Relaxed surfaces of HgAl2Te4 (I-42m)

Miller indices refer to the conventional cell with roughly a = 5.9 Å, c = 12.3 Å. A slab's termination, or an adsorbate's site, needn't be the most stable one. Unless it was free, the lattice is the bulk crystal's, which may come from another functional.

A (001) slab (12 Al, 6 Hg and 24 Te atoms), relaxed in r2SCAN+rVV10:
42
Lattice="5.8766 0 0 0 11.7532 0 0 0 32.6413" pbc="T T F"
Hg 0.003 0.002 8.086
Te 1.488 4.4 8.312
Te 4.387 7.351 8.312
Te 3.997 1.875 8.355
Te 1.884 9.88 8.356
Al 2.938 5.874 9.91
Al 2.94 0.002 9.998
Al 5.876 3.102 9.961
Al 0.002 8.65 9.957
Te 1.234 1.311 11.52
Te 4.651 10.446 11.517
Te 4.548 4.627 11.617
Te 1.325 7.122 11.615
Hg 2.927 2.931 13.135
Hg 2.953 8.823 13.11
Te 4.577 1.285 14.717
Te 1.28 4.571 14.729
Te 4.585 7.185 14.724
Te 1.316 10.465 14.713
Al 5.868 2.929 16.329
Al 2.929 5.886 16.313
Al 0.011 8.824 16.313
Al 2.949 11.744 16.328
Te 1.647 1.629 17.917
Te 4.218 4.244 17.912
Te 1.638 7.529 17.924
Te 4.254 10.103 17.929
Hg 5.865 5.884 19.507
Hg 0.015 11.745 19.531
Te 4.263 1.693 21.026
Te 1.61 4.188 21.024
Te 4.172 7.504 21.121
Te 1.713 10.122 21.125
Al 0.002 8.813 22.643
Al 2.941 0.165 22.684
Al 0 2.941 22.732
Al 2.938 5.713 22.681
Te 1.449 1.464 24.329
Te 4.426 4.415 24.33
Te 1.058 6.94 24.287
Te 4.822 10.688 24.285
Hg 2.941 8.813 24.555

A (103) slab (8 Al, 4 Hg and 16 Te atoms), relaxed in r2SCAN+rVV10:
28
Lattice="5.8766 0 0 -2.9383 10.7352 0 0 0 26.6776" pbc="T T F"
Te 1.438 4.383 6.769
Te 1.568 8.586 6.954
Al 2.595 6.435 7.723
Te 4.199 2.159 8.447
Hg 2.636 10.436 8.58
Al 0.048 4.106 8.926
Te -1.206 6.435 9.306
Te -1.211 10.194 10.436
Al 2.961 1.779 10.734
Te 1.296 3.737 11.251
Hg 3.093 5.889 11.582
Te 1.37 8.108 11.925
Al 3.02 10.074 12.503
Te 4.63 1.6 12.795
Te -1.247 5.394 13.883
Al 0.082 7.655 14.175
Te -1.569 9.622 14.752
Hg 3.093 1.105 15.095
Te 1.296 3.257 15.427
Al 2.961 5.215 15.943
Te 1.728 7.535 16.242
Te 4.67 0.559 17.372
Al 0.048 2.888 17.752
Hg -0.302 7.293 18.098
Te 4.199 4.835 18.231
Al 2.595 0.559 18.954
Te -1.37 9.143 19.723
Te 1.438 2.611 19.909

A (001) slab (16 Al, 8 Hg and 32 Te atoms), relaxed in r2SCAN+rVV10 with the first 18 atoms held:
56
Lattice="5.8766 0 0 0 11.7532 0 0 0 38.7684" pbc="T T F"
Al 2.938 0 16.321
Al 0 2.938 16.321
Al 2.938 5.877 16.321
Al 0 8.815 16.321
Te 1.661 1.661 17.888
Te 4.216 4.216 17.888
Te 1.661 7.537 17.888
Te 4.216 10.093 17.888
Hg 0 0 19.384
Hg 0 5.877 19.384
Te 4.216 1.661 20.88
Te 1.661 4.216 20.88
Te 4.216 7.537 20.88
Te 1.661 10.093 20.88
Al 2.938 0 22.448
Al 0 2.938 22.448
Al 2.938 5.877 22.448
Al 0 8.815 22.448
Hg 0.001 0.001 8.087
Te 1.489 4.404 8.32
Te 4.385 7.35 8.321
Te 3.997 1.875 8.356
Te 1.88 9.878 8.357
Al 2.937 5.876 9.92
Al 2.939 0.001 9.998
Al 0.001 3.102 9.965
Al 5.876 8.652 9.964
Te 1.234 1.309 11.523
Te 4.646 10.447 11.523
Te 4.549 4.625 11.623
Te 1.325 7.127 11.624
Hg 2.929 2.928 13.137
Hg 2.949 8.827 13.126
Te 4.582 1.284 14.715
Te 1.284 4.58 14.722
Te 4.59 7.175 14.722
Te 1.297 10.468 14.715
Te 1.284 1.296 24.047
Te 4.59 10.455 24.047
Te 4.582 4.593 24.054
Te 1.297 7.162 24.054
Hg 2.929 2.949 25.632
Hg 2.949 8.803 25.642
Te 4.549 1.251 27.145
Te 1.325 10.503 27.144
Te 1.234 4.567 27.245
Te 4.646 7.183 27.245
Al 2.937 0.001 28.849
Al 0.001 2.775 28.803
Al 2.939 5.876 28.771
Al 5.876 8.978 28.804
Te 1.489 1.473 30.448
Te 3.997 4.001 30.412
Te 1.88 7.752 30.411
Te 4.385 10.28 30.447
Hg 0.001 5.876 30.681
